Relaxed structures from a DFT study of GaEt3 adsorbed on hydroxylated anatase TiO2(001), with 4.7 terminal OH per nm²

They can include metastable forms and reference structures, such as a clean host or a free molecule. Learned potentials proposed many of the starting structures, and made any amorphous part.

A slab (C6GaH27O78Ti36), relaxed in r2SCAN+rVV10 with the first 63 atoms held:
148
Lattice="11.3252 0 0 0 11.3252 0 0 0 33" pbc="T T F"
H 8.209 0.358 5
H 1.219 0.565 5.51
H 5.074 3.08 5.616
O 7.602 0.597 5.709
H 11.316 2.146 5.725
O 0.296 0.587 5.818
O 3.492 0.589 5.821
H 3.692 1.567 5.768
H 7.426 2.144 5.76
O 11.254 3.138 5.788
O 4.137 3.077 5.883
O 7.269 3.125 5.881
O 0.017 5.879 6.621
O 3.733 5.895 6.627
O 7.56 5.909 6.598
O 11.28 9.149 6.622
O 3.805 9.166 6.598
O 7.571 9.197 6.658
Ti 11.31 4.165 7.205
Ti 3.755 10.856 7.22
Ti 7.536 10.867 7.233
Ti 3.772 4.221 7.28
Ti 7.527 4.213 7.252
Ti 11.322 10.812 7.269
Ti -0.001 7.499 7.414
Ti 3.772 7.538 7.405
Ti 7.549 7.511 7.417
O 9.453 11.131 7.65
O 5.666 11.151 7.643
O 1.909 3.917 7.657
O 9.411 4.004 7.693
O 5.644 4.198 7.778
O 5.663 7.532 7.775
O 9.434 7.519 7.785
O 1.884 7.566 7.78
O 1.871 10.9 7.752
O 3.765 3.738 9.233
O 7.541 3.722 9.218
O 11.323 3.737 9.187
O 7.551 11.246 9.197
O 11.315 11.25 9.237
O 3.781 11.277 9.204
O 3.774 7.502 9.328
O 7.546 7.479 9.333
O 11.324 7.494 9.337
Ti 1.874 3.714 9.639
Ti 9.431 3.734 9.633
Ti 5.655 11.305 9.639
Ti 9.438 11.298 9.65
Ti 5.659 3.75 9.663
Ti 1.887 7.501 9.727
Ti 5.658 7.518 9.728
Ti 9.437 7.51 9.728
Ti 1.89 11.271 9.658
O 1.877 1.839 10.058
O 5.665 1.846 10.059
O 9.434 1.844 10.06
O 1.883 5.615 10.093
O 5.657 5.631 10.125
O 9.435 5.617 10.103
O 1.894 9.389 10.119
O 5.66 9.404 10.093
O 9.427 9.398 10.096
O 1.882 11.286 11.649
O 5.656 11.294 11.629
O 9.437 11.291 11.634
O 1.88 3.717 11.672
O 5.661 3.724 11.69
O 9.427 3.724 11.679
O 1.883 7.504 11.684
O 5.658 7.52 11.69
O 9.428 7.511 11.682
Ti 1.877 9.407 12.036
Ti 5.661 9.417 12.027
Ti 9.43 9.414 12.028
Ti 1.88 1.85 12.102
Ti 5.665 1.851 12.099
Ti 9.434 1.864 12.092
Ti 1.876 5.598 12.109
Ti 5.663 5.601 12.118
Ti 9.429 5.603 12.121
O 3.769 9.396 12.428
O 7.545 9.391 12.425
O 11.319 9.371 12.43
O 3.771 1.819 12.536
O 7.551 1.805 12.525
O 11.318 1.814 12.527
O 3.771 5.611 12.534
O 11.321 5.595 12.546
O 7.538 5.605 12.56
O 1.894 5.923 14.04
O 9.434 5.924 14.042
O 9.429 9.448 13.981
O 1.883 9.456 13.992
O 5.656 9.454 13.979
O 1.878 1.663 14.063
O 5.667 1.661 14.054
O 9.434 1.696 14.064
O 5.636 5.863 14.077
Ti 3.769 9.427 14.334
Ti 7.544 9.405 14.344
Ti 11.317 9.401 14.346
Ti 3.776 1.438 14.507
Ti 7.552 1.422 14.516
Ti 11.309 1.426 14.512
Ti 3.774 6.099 14.486
Ti 7.549 6.074 14.539
Ti 11.318 6.08 14.519
O 0.001 7.794 15.144
O 3.764 7.777 15.107
O 7.529 7.797 15.137
O 3.787 11.089 15.102
O 7.545 11.088 15.118
O 11.307 11.088 15.101
O 0.025 5.022 15.913
O 7.572 5.034 15.938
O 3.804 2.427 16.038
O 7.552 2.472 16.017
O 11.319 2.458 16.038
H 3.828 3.43 16.045
H 7.588 4.042 16.047
H 11.297 4.034 16.041
O 3.69 4.992 15.961
H 2.993 5.172 16.609
H 1.768 0.511 16.729
H 0.425 2.084 16.82
H 7.24 2.126 16.866
H 5.771 0.526 17.178
H 3.186 9.9 17.506
H 1.707 4.04 17.634
C 2.071 0.426 17.777
H 1.472 9.636 17.839
Ga 3.644 1.621 18.047
C 2.331 10.273 18.077
C 5.44 0.786 18.191
H 1.222 0.777 18.381
H 6.49 2.694 18.511
H 4.131 4.079 18.573
C 1.965 3.967 18.697
H 5.359 11.15 18.711
H 7.487 1.269 18.876
C 6.466 1.67 18.907
C 3.36 3.382 18.92
H 1.191 3.336 19.145
H 1.839 4.967 19.124
H 2.567 10.11 19.131
H 6.214 1.788 19.963
H 3.542 3.265 19.994

A slab (C6GaH27O78Ti36), relaxed in r2SCAN+rVV10 with the first 63 atoms held:
148
Lattice="11.3252 0 0 0 11.3252 0 0 0 33" pbc="T T F"
H 8.209 0.358 5
H 1.219 0.565 5.51
H 5.074 3.08 5.616
O 7.602 0.597 5.709
H 11.316 2.146 5.725
O 0.296 0.587 5.818
O 3.492 0.589 5.821
H 3.692 1.567 5.768
H 7.426 2.144 5.76
O 11.254 3.138 5.788
O 4.137 3.077 5.883
O 7.269 3.125 5.881
O 0.017 5.879 6.621
O 3.733 5.895 6.627
O 7.56 5.909 6.598
O 11.28 9.149 6.622
O 3.805 9.166 6.598
O 7.571 9.197 6.658
Ti 11.31 4.165 7.205
Ti 3.755 10.856 7.22
Ti 7.536 10.867 7.233
Ti 3.772 4.221 7.28
Ti 7.527 4.213 7.252
Ti 11.322 10.812 7.269
Ti -0.001 7.499 7.414
Ti 3.772 7.538 7.405
Ti 7.549 7.511 7.417
O 9.453 11.131 7.65
O 5.666 11.151 7.643
O 1.909 3.917 7.657
O 9.411 4.004 7.693
O 5.644 4.198 7.778
O 5.663 7.532 7.775
O 9.434 7.519 7.785
O 1.884 7.566 7.78
O 1.871 10.9 7.752
O 3.765 3.738 9.233
O 7.541 3.722 9.218
O 11.323 3.737 9.187
O 7.551 11.246 9.197
O 11.315 11.25 9.237
O 3.781 11.277 9.204
O 3.774 7.502 9.328
O 7.546 7.479 9.333
O 11.324 7.494 9.337
Ti 1.874 3.714 9.639
Ti 9.431 3.734 9.633
Ti 5.655 11.305 9.639
Ti 9.438 11.298 9.65
Ti 5.659 3.75 9.663
Ti 1.887 7.501 9.727
Ti 5.658 7.518 9.728
Ti 9.437 7.51 9.728
Ti 1.89 11.271 9.658
O 1.877 1.839 10.058
O 5.665 1.846 10.059
O 9.434 1.844 10.06
O 1.883 5.615 10.093
O 5.657 5.631 10.125
O 9.435 5.617 10.103
O 1.894 9.389 10.119
O 5.66 9.404 10.093
O 9.427 9.398 10.096
O 1.878 11.286 11.647
O 5.658 11.295 11.628
O 9.44 11.292 11.636
O 1.881 3.716 11.673
O 5.665 3.724 11.691
O 9.428 3.724 11.678
O 1.886 7.504 11.684
O 5.659 7.521 11.689
O 9.43 7.511 11.682
Ti 1.879 9.405 12.036
Ti 5.662 9.416 12.027
Ti 9.431 9.415 12.028
Ti 1.877 1.847 12.1
Ti 5.669 1.851 12.099
Ti 9.434 1.866 12.093
Ti 1.879 5.596 12.109
Ti 5.667 5.602 12.119
Ti 9.434 5.604 12.123
O 3.769 9.401 12.428
O 7.546 9.391 12.424
O 11.32 9.368 12.43
O 3.773 1.817 12.531
O 7.554 1.8 12.527
O 11.315 1.816 12.53
O 0 5.593 12.548
O 3.774 5.612 12.533
O 7.542 5.605 12.56
O 1.899 5.921 14.04
O 9.439 5.92 14.045
O 5.657 9.448 13.978
O 9.43 9.446 13.98
O 1.883 9.464 13.993
O 1.877 1.638 14.054
O 5.67 1.661 14.054
O 9.433 1.715 14.078
O 5.64 5.875 14.073
Ti 3.77 9.434 14.335
Ti 7.545 9.403 14.344
Ti 11.317 9.399 14.344
Ti 3.776 1.436 14.496
Ti 7.554 1.421 14.52
Ti 11.31 1.426 14.517
Ti 3.777 6.109 14.484
Ti 7.553 6.074 14.538
Ti 11.323 6.074 14.524
O 0.006 7.791 15.142
O 3.761 7.784 15.109
O 7.534 7.795 15.139
O 3.798 11.091 15.109
O 7.538 11.084 15.118
O 11.299 11.086 15.099
O 0.04 5.019 15.919
O 7.575 5.029 15.934
O 0.049 2.45 16.047
O 3.775 2.471 15.993
O 7.527 2.463 16.028
H 3.812 3.479 15.969
H 0.013 4.029 16.049
H 7.594 4.037 16.046
O 3.718 5.005 15.958
H 1.794 0.328 16.739
H 3.064 5.169 16.654
H 0.53 2.088 16.806
H 7.039 2.184 16.817
H 5.677 0.979 17.695
H 3.617 10.161 17.671
C 2.095 0.391 17.79
H 1.811 4.007 17.87
Ga 3.35 1.921 18.019
H 5.945 3.568 18.02
H 2.002 9.531 18.009
C 2.685 10.365 18.204
H 1.175 0.575 18.36
C 5.235 1.551 18.525
C 2.569 3.667 18.589
H 3.358 4.429 18.612
C 6.023 2.83 18.826
H 7.089 2.655 19.014
H 2.924 10.341 19.27
H 5.279 0.873 19.383
H 5.63 3.324 19.717
H 1.134 2.81 19.996
C 1.932 3.558 19.979
H 1.496 4.502 20.317
H 2.666 3.255 20.73

A slab (C6GaH27O78Ti36), relaxed in r2SCAN+rVV10 with the first 63 atoms held:
148
Lattice="11.3252 0 0 0 11.3252 0 0 0 33" pbc="T T F"
H 8.209 0.358 5
H 1.219 0.565 5.51
H 5.074 3.08 5.616
O 7.602 0.597 5.709
H 11.316 2.146 5.725
O 0.296 0.587 5.818
O 3.492 0.589 5.821
H 3.692 1.567 5.768
H 7.426 2.144 5.76
O 11.254 3.138 5.788
O 4.137 3.077 5.883
O 7.269 3.125 5.881
O 0.017 5.879 6.621
O 3.733 5.895 6.627
O 7.56 5.909 6.598
O 11.28 9.149 6.622
O 3.805 9.166 6.598
O 7.571 9.197 6.658
Ti 11.31 4.165 7.205
Ti 3.755 10.856 7.22
Ti 7.536 10.867 7.233
Ti 3.772 4.221 7.28
Ti 7.527 4.213 7.252
Ti 11.322 10.812 7.269
Ti -0.001 7.499 7.414
Ti 3.772 7.538 7.405
Ti 7.549 7.511 7.417
O 9.453 11.131 7.65
O 5.666 11.151 7.643
O 1.909 3.917 7.657
O 9.411 4.004 7.693
O 5.644 4.198 7.778
O 5.663 7.532 7.775
O 9.434 7.519 7.785
O 1.884 7.566 7.78
O 1.871 10.9 7.752
O 3.765 3.738 9.233
O 7.541 3.722 9.218
O 11.323 3.737 9.187
O 7.551 11.246 9.197
O 11.315 11.25 9.237
O 3.781 11.277 9.204
O 3.774 7.502 9.328
O 7.546 7.479 9.333
O 11.324 7.494 9.337
Ti 1.874 3.714 9.639
Ti 9.431 3.734 9.633
Ti 5.655 11.305 9.639
Ti 9.438 11.298 9.65
Ti 5.659 3.75 9.663
Ti 1.887 7.501 9.727
Ti 5.658 7.518 9.728
Ti 9.437 7.51 9.728
Ti 1.89 11.271 9.658
O 1.877 1.839 10.058
O 5.665 1.846 10.059
O 9.434 1.844 10.06
O 1.883 5.615 10.093
O 5.657 5.631 10.125
O 9.435 5.617 10.103
O 1.894 9.389 10.119
O 5.66 9.404 10.093
O 9.427 9.398 10.096
O 1.888 11.293 11.649
O 5.652 11.289 11.611
O 9.43 11.296 11.637
O 1.87 3.718 11.67
O 5.663 3.723 11.694
O 9.439 3.725 11.679
O 1.888 7.506 11.691
O 5.656 7.521 11.693
O 9.429 7.513 11.684
Ti 1.886 9.408 12.038
Ti 5.655 9.411 12.03
Ti 9.423 9.415 12.027
Ti 1.888 1.85 12.102
Ti 5.655 1.835 12.086
Ti 9.43 1.865 12.095
Ti 1.89 5.594 12.109
Ti 5.663 5.595 12.123
Ti 9.426 5.603 12.12
O 3.769 9.425 12.435
O 7.541 9.412 12.427
O 11.318 9.409 12.421
O 3.766 1.843 12.532
O 7.555 1.817 12.512
O 11.314 1.806 12.543
O 0.001 5.616 12.538
O 3.774 5.62 12.538
O 7.543 5.614 12.56
O 5.672 1.472 13.991
O 5.653 9.445 13.985
O 9.433 9.41 13.977
O 1.877 9.453 13.988
O 1.88 1.672 14.072
O 9.417 1.708 14.095
O 1.894 5.845 14.054
O 5.642 5.833 14.086
O 9.445 5.887 14.05
Ti 7.541 9.399 14.35
Ti 11.315 9.418 14.328
Ti 3.768 9.437 14.352
Ti 0.006 1.43 14.508
Ti 3.785 1.421 14.516
Ti 7.547 1.39 14.483
Ti 0.002 6.078 14.494
Ti 3.778 6.086 14.514
Ti 7.552 6.064 14.548
O 0.027 7.768 15.076
O 3.744 7.763 15.104
O 7.528 7.778 15.134
O 7.582 11.054 15.132
O 11.284 11.091 15.104
O 3.748 11.056 15.16
O 4.002 2.494 15.898
O 7.246 2.497 15.926
O 0.03 2.519 15.991
H 3.892 3.485 16.003
H 0.076 4.058 15.974
H 7.541 4.059 16.041
O 3.724 5.03 16.016
O 0.024 5.064 15.992
O 7.604 5.05 15.975
H 6.339 2.453 16.273
H 10.81 2.353 16.775
H 3.152 5.263 16.764
H 9.461 7.322 16.948
H 9.383 3.576 17.447
H 0.344 8.522 17.552
H 1.986 3.61 17.733
H 1.999 6.232 17.873
C 9.926 7.262 17.937
H 10.241 9.435 18.045
Ga 10.895 5.54 18.067
C 10.788 8.498 18.2
C 9.854 3.866 18.394
C 1.492 5.57 18.594
H 9.087 7.234 18.642
H 10.531 3.053 18.696
C 2.131 4.18 18.658
H 3.207 4.199 18.864
H 8.041 4.804 19.135
H 11.16 8.515 19.228
C 8.755 4.038 19.446
H 1.673 3.584 19.451
H 8.193 3.115 19.619
H 1.613 6.079 19.556
H 9.163 4.351 20.41

A slab (C6GaH27O78Ti36), relaxed in r2SCAN+rVV10 with the first 63 atoms held:
148
Lattice="11.3252 0 0 0 11.3252 0 0 0 33" pbc="T T F"
H 8.209 0.358 5
H 1.219 0.565 5.51
H 5.074 3.08 5.616
O 7.602 0.597 5.709
H 11.316 2.146 5.725
O 0.296 0.587 5.818
O 3.492 0.589 5.821
H 3.692 1.567 5.768
H 7.426 2.144 5.76
O 11.254 3.138 5.788
O 4.137 3.077 5.883
O 7.269 3.125 5.881
O 0.017 5.879 6.621
O 3.733 5.895 6.627
O 7.56 5.909 6.598
O 11.28 9.149 6.622
O 3.805 9.166 6.598
O 7.571 9.197 6.658
Ti 11.31 4.165 7.205
Ti 3.755 10.856 7.22
Ti 7.536 10.867 7.233
Ti 3.772 4.221 7.28
Ti 7.527 4.213 7.252
Ti 11.322 10.812 7.269
Ti -0.001 7.499 7.414
Ti 3.772 7.538 7.405
Ti 7.549 7.511 7.417
O 9.453 11.131 7.65
O 5.666 11.151 7.643
O 1.909 3.917 7.657
O 9.411 4.004 7.693
O 5.644 4.198 7.778
O 5.663 7.532 7.775
O 9.434 7.519 7.785
O 1.884 7.566 7.78
O 1.871 10.9 7.752
O 3.765 3.738 9.233
O 7.541 3.722 9.218
O 11.323 3.737 9.187
O 7.551 11.246 9.197
O 11.315 11.25 9.237
O 3.781 11.277 9.204
O 3.774 7.502 9.328
O 7.546 7.479 9.333
O 11.324 7.494 9.337
Ti 1.874 3.714 9.639
Ti 9.431 3.734 9.633
Ti 5.655 11.305 9.639
Ti 9.438 11.298 9.65
Ti 5.659 3.75 9.663
Ti 1.887 7.501 9.727
Ti 5.658 7.518 9.728
Ti 9.437 7.51 9.728
Ti 1.89 11.271 9.658
O 1.877 1.839 10.058
O 5.665 1.846 10.059
O 9.434 1.844 10.06
O 1.883 5.615 10.093
O 5.657 5.631 10.125
O 9.435 5.617 10.103
O 1.894 9.389 10.119
O 5.66 9.404 10.093
O 9.427 9.398 10.096
O 1.884 11.291 11.65
O 5.66 11.291 11.611
O 9.428 11.296 11.635
O 1.868 3.719 11.672
O 5.666 3.723 11.693
O 9.436 3.725 11.677
O 1.896 7.506 11.688
O 5.648 7.521 11.695
O 9.437 7.513 11.686
Ti 1.889 9.406 12.037
Ti 5.66 9.412 12.029
Ti 9.428 9.416 12.027
Ti 1.883 1.849 12.105
Ti 5.656 1.835 12.088
Ti 9.425 1.866 12.091
Ti 1.891 5.596 12.112
Ti 5.666 5.593 12.123
Ti 9.428 5.602 12.118
O 3.772 9.439 12.432
O 7.545 9.401 12.424
O 11.323 9.405 12.423
O 3.764 1.841 12.53
O 7.552 1.82 12.516
O 11.307 1.806 12.538
O 0.003 5.616 12.542
O 3.776 5.612 12.541
O 7.545 5.625 12.555
O 5.667 1.484 13.996
O 1.881 9.413 13.992
O 9.436 9.439 13.975
O 5.661 9.462 13.981
O 1.873 1.657 14.069
O 9.416 1.714 14.09
O 5.648 5.812 14.089
O 1.895 5.881 14.056
O 9.446 5.86 14.051
Ti 3.775 9.442 14.347
Ti 7.546 9.406 14.347
Ti 11.321 9.411 14.33
Ti 3.777 1.424 14.51
Ti 7.543 1.4 14.492
Ti 11.31 1.421 14.503
Ti 3.788 6.084 14.512
Ti 11.322 6.076 14.5
Ti 7.557 6.065 14.55
O 3.794 7.765 15.084
O 7.542 7.783 15.129
O 11.301 7.765 15.092
O -0.001 11.081 15.105
O 7.578 11.062 15.132
O 3.739 11.06 15.158
O 3.964 2.503 15.895
O 7.247 2.508 15.93
O 11.293 2.506 15.986
H 3.865 3.494 16.008
H 11.255 4.043 15.972
O 0.023 5.046 15.989
O 3.708 5.047 16.033
O 7.61 5.063 15.981
H 7.57 4.073 16.067
H 6.344 2.473 16.286
H 3.115 5.327 16.748
H 1.978 7.226 16.745
H 0.509 2.322 16.769
H 2.023 3.417 17.471
H 0.017 8.54 17.686
H 9.34 3.779 17.845
C 1.68 7.132 17.794
Ga 0.555 5.503 18.04
H 9.497 6.334 17.98
H 1.569 9.316 18.019
C 0.967 8.422 18.214
C 1.531 3.782 18.382
H 2.615 7.032 18.361
H 0.792 3.023 18.672
C 10.022 5.677 18.683
C 9.296 4.335 18.787
H 8.237 4.452 19.038
H 3.358 4.633 19.226
H 0.732 8.42 19.281
C 2.581 3.91 19.49
H 9.743 3.696 19.554
H 10.004 6.196 19.647
H 3.084 2.962 19.703
H 2.135 4.257 20.426

A slab (C6GaH27O78Ti36), relaxed in r2SCAN+rVV10 with the first 63 atoms held:
148
Lattice="11.3252 0 0 0 11.3252 0 0 0 33" pbc="T T F"
H 8.209 0.358 5
H 1.219 0.565 5.51
H 5.074 3.08 5.616
O 7.602 0.597 5.709
H 11.316 2.146 5.725
O 0.296 0.587 5.818
O 3.492 0.589 5.821
H 3.692 1.567 5.768
H 7.426 2.144 5.76
O 11.254 3.138 5.788
O 4.137 3.077 5.883
O 7.269 3.125 5.881
O 0.017 5.879 6.621
O 3.733 5.895 6.627
O 7.56 5.909 6.598
O 11.28 9.149 6.622
O 3.805 9.166 6.598
O 7.571 9.197 6.658
Ti 11.31 4.165 7.205
Ti 3.755 10.856 7.22
Ti 7.536 10.867 7.233
Ti 3.772 4.221 7.28
Ti 7.527 4.213 7.252
Ti 11.322 10.812 7.269
Ti -0.001 7.499 7.414
Ti 3.772 7.538 7.405
Ti 7.549 7.511 7.417
O 9.453 11.131 7.65
O 5.666 11.151 7.643
O 1.909 3.917 7.657
O 9.411 4.004 7.693
O 5.644 4.198 7.778
O 5.663 7.532 7.775
O 9.434 7.519 7.785
O 1.884 7.566 7.78
O 1.871 10.9 7.752
O 3.765 3.738 9.233
O 7.541 3.722 9.218
O 11.323 3.737 9.187
O 7.551 11.246 9.197
O 11.315 11.25 9.237
O 3.781 11.277 9.204
O 3.774 7.502 9.328
O 7.546 7.479 9.333
O 11.324 7.494 9.337
Ti 1.874 3.714 9.639
Ti 9.431 3.734 9.633
Ti 5.655 11.305 9.639
Ti 9.438 11.298 9.65
Ti 5.659 3.75 9.663
Ti 1.887 7.501 9.727
Ti 5.658 7.518 9.728
Ti 9.437 7.51 9.728
Ti 1.89 11.271 9.658
O 1.877 1.839 10.058
O 5.665 1.846 10.059
O 9.434 1.844 10.06
O 1.883 5.615 10.093
O 5.657 5.631 10.125
O 9.435 5.617 10.103
O 1.894 9.389 10.119
O 5.66 9.404 10.093
O 9.427 9.398 10.096
O 5.663 11.291 11.635
O 9.423 11.285 11.631
O 1.874 3.719 11.669
O 5.661 3.727 11.69
O 9.431 3.721 11.68
O 1.894 7.513 11.667
O 5.639 7.517 11.685
O 9.444 7.503 11.688
O 1.886 11.292 11.655
Ti 1.888 9.415 12.043
Ti 5.657 9.415 12.034
Ti 9.434 9.409 12.031
Ti 1.887 1.86 12.104
Ti 5.65 1.854 12.098
Ti 9.428 1.853 12.086
Ti 1.885 5.612 12.09
Ti 5.648 5.606 12.118
Ti 9.446 5.593 12.123
O 3.773 9.416 12.444
O 7.546 9.351 12.437
O 11.322 9.381 12.435
O 3.763 1.819 12.544
O 7.547 1.809 12.498
O 11.317 1.795 12.523
O 0.002 5.587 12.538
O 3.77 5.588 12.53
O 7.541 5.614 12.567
O 9.417 1.649 14.047
O 5.681 1.684 14.049
O 1.895 6.082 13.973
O 1.882 9.431 13.998
O 5.667 9.376 13.985
O 9.428 9.447 13.977
O 1.861 1.75 14.097
O 9.457 5.849 14.073
O 5.623 5.91 14.081
Ti 3.776 9.438 14.366
Ti 7.551 9.357 14.356
Ti 11.323 9.409 14.353
Ti 0.004 1.438 14.495
Ti 7.547 1.398 14.473
Ti 3.78 1.47 14.547
Ti 7.549 6.024 14.517
Ti 0.019 6.094 14.506
Ti 3.756 6.132 14.489
O 7.481 11.061 15.039
O 11.289 7.792 15.15
O 3.778 11.092 15.119
O 11.318 11.096 15.092
O 7.604 7.741 15.215
O 3.763 7.798 15.15
O 7.501 4.878 15.819
O 0.318 5.014 15.877
O 3.421 5.007 15.9
O 3.878 2.469 15.992
O 11.108 2.521 15.984
H 7.554 3.89 15.989
H 0.121 4.036 15.983
O 7.63 2.362 16.074
H 3.794 3.459 16.051
H 2.486 5.014 16.178
H 10.263 2.438 16.447
H 9.209 10.085 16.456
H 5.635 9.726 16.65
H 7.042 2.07 16.783
H 9.501 5.94 17.124
H 5.66 7.22 17.307
C 9.058 9.73 17.478
Ga 8.057 8 17.589
H 11.058 8.887 17.694
C 5.42 9.346 17.655
H 4.33 9.292 17.752
C 6.106 8.009 17.922
H 8.44 10.506 17.947
C 9.129 6.401 18.043
H 10.962 10.591 18.143
C 10.422 9.639 18.169
H 5.766 10.121 18.345
H 7.454 5.046 18.377
H 10.023 6.739 18.577
C 8.367 5.371 18.879
H 5.933 7.699 18.959
H 8.969 4.478 19.084
H 10.328 9.347 19.218
H 8.069 5.781 19.847
